Relaxed point defects in NbO2 (P21/c)

Each is one defect in a periodic cell, named by the atoms that it adds and removes. Nearby atoms may have rearranged, and its site needn't be the most stable one. Unless it was free, the lattice is the bulk crystal's, which may come from another functional.

Nb in place of one O atom (Nb25O47, charge +6, atomic moments summing to 0.9 μB), loosely relaxed in r2SCAN:
72
Lattice="0 -9.6906 0 8.9955 0 -4.8468 -0.0134 -4.8453 9.6874" pbc="T T T"
Nb 8.979 -7.415 -4.683
O 7.622 -6.243 -3.504
O 7.263 -1.566 -3.395
Nb 6.16 -7.431 -2.613
Nb 5.9 -2.534 -2.276
Nb 8.967 -7.293 -2.078
O 7.517 -3.304 -1.459
O 4.58 -8.205 -1.423
O 4.353 -3.374 -1.374
O 7.451 -8.258 -1.245
O 6.014 -5.848 -1.193
O 3.007 -5.793 -1.072
O 8.987 -5.627 -1.076
O 3.017 -0.95 -1.103
O 5.984 -10.655 -0.955
O 8.935 -10.574 -1.023
Nb 4.302 -9.583 -0.075
Nb 1.659 -4.851 0.037
Nb 7.357 -4.88 -0.038
Nb 4.665 -4.822 -0.029
Nb 1.332 -9.888 0.116
Nb 7.369 -9.751 0.16
O 8.961 -8.734 0.946
O 5.954 -8.731 0.992
O 8.955 -3.894 0.959
O 0.032 -3.833 0.952
O 2.898 -8.747 1.05
O 3.013 -3.898 1.072
O 6.113 -3.761 1.062
O 4.382 -6.255 1.269
O 7.497 -6.318 1.309
O 4.579 -11.037 1.357
O 1.451 -6.378 1.389
O 1.704 -1.607 1.425
O 7.567 -11.115 1.5
Nb 0.01 -2.106 2.332
Nb 3.195 -7.35 2.437
Nb 5.891 -7.142 2.427
Nb 5.921 -12.057 2.52
Nb 3.262 -2.487 2.466
O 1.52 -8.359 3.34
O 7.469 -8.198 3.334
O 1.445 -3.266 3.364
O 4.647 -8.392 3.481
O 4.689 -3.583 3.514
O 7.568 -12.998 3.588
O 2.776 -5.95 3.717
O 8.863 -5.857 3.741
O 2.891 -10.761 3.79
O 6.014 -5.84 3.797
O 6.143 -10.663 3.932
Nb 1.598 -4.656 4.692
Nb 7.477 -9.413 4.812
Nb 4.33 -5.027 4.825
Nb 4.404 -9.832 4.87
Nb 1.634 -9.621 4.854
Nb 7.573 -4.931 4.997
O 5.861 -13.745 5.861
O 5.988 -8.757 5.912
O 3.106 -8.661 5.896
O 3.106 -3.858 5.939
O 1.387 -6.145 6.102
O 1.469 -11.071 6.158
O 4.539 -6.387 6.246
O 4.557 -11.208 6.253
Nb 0.126 -12.224 7.108
Nb 0.107 -7.248 7.164
Nb 2.789 -7.191 7.212
Nb 2.881 -12.126 7.266
O 1.45 -8.241 8.351
O 1.493 -13.053 8.509
O 0.021 -10.489 8.643

O in place of one Nb atom (Nb23O49, charge -1), loosely relaxed in r2SCAN:
72
Lattice="0 -9.6906 0 8.9955 0 -4.8468 -0.0134 -4.8453 9.6874" pbc="T T T"
O 8.983 -8.629 -3.73
O 8.884 -3.775 -3.736
O 7.456 -1.361 -3.558
O 7.372 -6.125 -3.338
Nb 6.038 -7.389 -2.498
Nb 6.172 -2.527 -2.542
Nb 8.952 -2.249 -2.383
Nb 8.8 -7.164 -2.285
O 4.418 -8.258 -1.498
O 4.497 -3.391 -1.514
O 7.671 -3.436 -1.373
O 7.525 -8.3 -1.259
O 3.225 -5.813 -1.07
O 8.906 -10.603 -0.999
O 5.996 -5.969 -1.005
O 6.035 -1.145 -1.028
O 3.043 -0.975 -0.933
Nb 4.668 -9.613 -0.084
Nb 4.607 -4.779 -0.056
Nb 1.348 -9.704 0.039
Nb 7.284 -4.759 -0.004
Nb 7.329 -9.735 0.124
O 3.016 -8.71 0.959
O 3.134 -3.85 0.982
O 5.989 -3.582 0.997
O 5.893 -8.517 1.055
O 4.413 -10.974 1.39
O 7.533 -6.139 1.38
O 1.563 -1.439 1.442
O 4.486 -6.195 1.456
O 7.557 -11.021 1.605
O 1.467 -6.367 1.552
Nb 2.966 -7.205 2.183
Nb 8.827 -7.352 2.298
Nb 3.118 -2.579 2.31
Nb 5.812 -11.975 2.55
Nb 6.131 -7.163 2.528
O 7.353 -13.23 3.256
O 1.479 -8.252 3.354
O 4.491 -8.259 3.389
O 1.474 -3.376 3.417
O 7.461 -8.349 3.473
O 4.565 -3.478 3.563
O 3.019 -10.753 3.754
O 2.984 -5.983 3.84
O 6.103 -10.613 3.915
O 0.019 -5.807 3.921
O 5.929 -5.825 3.891
O 8.722 -11.456 4.296
Nb 7.663 -4.778 4.709
Nb 4.402 -9.672 4.796
Nb 1.717 -9.599 4.761
Nb 1.631 -4.775 4.831
Nb 7.844 -9.699 4.875
Nb 4.318 -4.934 4.947
O 6.066 -13.593 5.826
O 0.068 -8.699 5.792
O 6.086 -8.733 5.775
O 3.027 -13.43 5.919
O 3.079 -8.566 5.883
O 0.026 -3.862 5.896
O 1.403 -11.078 6.071
O 4.533 -11.128 6.222
O 1.539 -6.248 6.283
O 4.564 -6.269 6.355
Nb 0.097 -12.153 7.226
Nb 2.839 -11.919 7.326
Nb 2.861 -7.241 7.449
O 1.485 -8.172 8.18
O 1.623 -13.191 8.305
O 0.466 -10.297 8.553
O 0.084 -5.957 8.599

O in place of one Nb atom (Nb23O49, charge -5), loosely relaxed in r2SCAN:
72
Lattice="0 -9.6906 0 8.9955 0 -4.8468 -0.0134 -4.8453 9.6874" pbc="T T T"
O 7.623 -1.482 -3.533
O 7.486 -6.436 -3.438
O 8.061 -4.037 -2.959
Nb 6.411 -2.731 -2.466
Nb 5.985 -7.593 -2.281
O 4.581 -3.403 -1.622
O 4.28 -8.182 -1.481
O 7.712 -8.239 -1.46
O 6.068 -1.207 -1.172
O 8.954 -10.589 -1.06
O 6.145 -5.947 -1.109
O 3.194 -5.775 -1.13
O 3.025 -0.976 -1.063
O 7.743 -3.254 -0.82
Nb 4.719 -9.644 -0.18
Nb 4.655 -4.733 -0.189
Nb 7.302 -9.662 -0.062
Nb 1.36 -9.75 0.024
Nb 7.381 -4.909 0.172
O 3 -8.75 0.909
O 5.977 -8.482 0.939
O 3.213 -3.76 0.862
O 8.964 -8.702 0.969
O 0.037 -8.646 1.089
O 5.951 -3.792 1.142
O 4.443 -6.18 1.24
O 7.402 -11.094 1.425
O 4.516 -10.955 1.36
O 1.525 -1.482 1.405
O 1.524 -6.299 1.48
O 7.548 -6.332 1.537
Nb 3.164 -7.363 2.267
Nb 3.155 -2.582 2.281
Nb 8.973 -12.098 2.403
Nb 0.064 -6.971 2.395
Nb 5.804 -12.016 2.534
Nb 5.805 -7.176 2.465
Nb 0.059 -2.401 2.601
O 7.273 -8.446 3.183
O 4.501 -8.467 3.35
O 1.477 -8.241 3.323
O 7.385 -13.17 3.397
O 1.584 -3.515 3.408
O 4.476 -3.546 3.538
O 2.874 -10.758 3.7
O 2.966 -6.028 3.768
O 8.793 -10.863 3.896
O 6.059 -10.682 3.932
O 6.018 -5.871 3.886
O 0.018 -5.806 3.945
Nb 1.641 -9.585 4.77
Nb 7.663 -4.822 4.802
Nb 4.343 -9.878 4.89
Nb 7.709 -9.579 4.874
Nb 4.321 -4.991 4.97
Nb 1.72 -4.93 4.986
O 5.927 -8.78 5.611
O 3.101 -8.483 5.67
O 6.029 -13.641 5.883
O 3.037 -13.355 5.939
O 0.137 -3.949 6.037
O 1.242 -11.002 6.112
O 4.557 -11.204 6.288
O 1.317 -6.363 6.328
O 4.849 -6.418 6.272
Nb 3.093 -6.948 7.048
Nb 2.718 -11.906 7.312
Nb 0.064 -7.647 7.517
O 1.805 -8.312 7.798
O 1.508 -13.119 8.367
O 0.012 -5.888 8.538
O 0.112 -8.317 9.483

O in place of one Nb atom (Nb23O49, charge -7), loosely relaxed in r2SCAN:
72
Lattice="0 -9.6906 0 8.9955 0 -4.8468 -0.0134 -4.8453 9.6874" pbc="T T T"
O 7.562 -6.308 -3.571
O 7.651 -1.417 -3.521
O 8.029 -3.975 -2.973
Nb 6.225 -7.406 -2.543
Nb 6.42 -2.717 -2.488
Nb 8.842 -7.2 -2.25
O 4.513 -8.217 -1.564
O 4.703 -3.359 -1.497
O 7.518 -8.4 -1.283
O 6.115 -10.757 -1.159
O 6.102 -5.944 -1.156
O 3.349 -5.774 -1.202
O 2.957 -0.908 -1.097
O 8.969 -10.649 -0.906
O 7.578 -3.266 -0.82
Nb 4.672 -9.629 -0.215
Nb 1.318 -9.599 -0.115
Nb 4.74 -4.848 -0.036
Nb 7.334 -9.852 0.186
Nb 7.351 -4.951 0.19
O 3.03 -8.731 0.876
O 5.935 -8.552 0.934
O 3.211 -3.842 0.897
O 4.345 -11.004 1.224
O 0.077 -8.631 1.179
O 5.985 -3.756 1.232
O 4.252 -6.305 1.351
O 1.418 -1.426 1.367
O 7.456 -11.227 1.527
O 7.69 -6.473 1.515
O 1.426 -6.332 1.519
Nb 2.994 -2.58 2.211
Nb 2.784 -7.384 2.26
Nb 5.928 -6.995 2.276
Nb 5.65 -11.995 2.497
Nb 0.029 -2.354 2.617
Nb 8.924 -12.387 2.707
O 7.274 -8.358 3.152
O 4.462 -8.255 3.236
O 7.207 -13.093 3.437
O 1.488 -8.327 3.449
O 1.515 -3.549 3.428
O 4.359 -3.492 3.521
O 2.894 -10.797 3.669
O 3.026 -6.014 3.744
O 8.77 -10.842 3.847
O 6.019 -10.604 3.81
O 6.021 -5.828 3.799
O 0.033 -5.851 3.973
Nb 4.3 -9.725 4.746
Nb 7.687 -9.529 4.832
Nb 7.714 -4.787 4.784
Nb 4.318 -4.994 4.936
Nb 1.704 -9.775 4.966
Nb 1.72 -4.952 4.984
O 5.928 -8.72 5.561
O 3.093 -8.394 5.693
O 6.001 -13.641 5.81
O 3.058 -13.366 5.906
O 0.009 -8.807 5.884
O 4.75 -11.142 6.127
O 0.074 -3.99 6.073
O 1.248 -11.192 6.339
O 1.368 -6.386 6.344
O 4.907 -6.378 6.276
Nb 3.031 -11.718 7.053
Nb 3.176 -6.972 7.064
Nb 0.146 -7.665 7.544
O 1.884 -8.315 7.866
O 1.718 -12.93 8.263
O 0.009 -5.941 8.518
O 0.142 -8.352 9.493
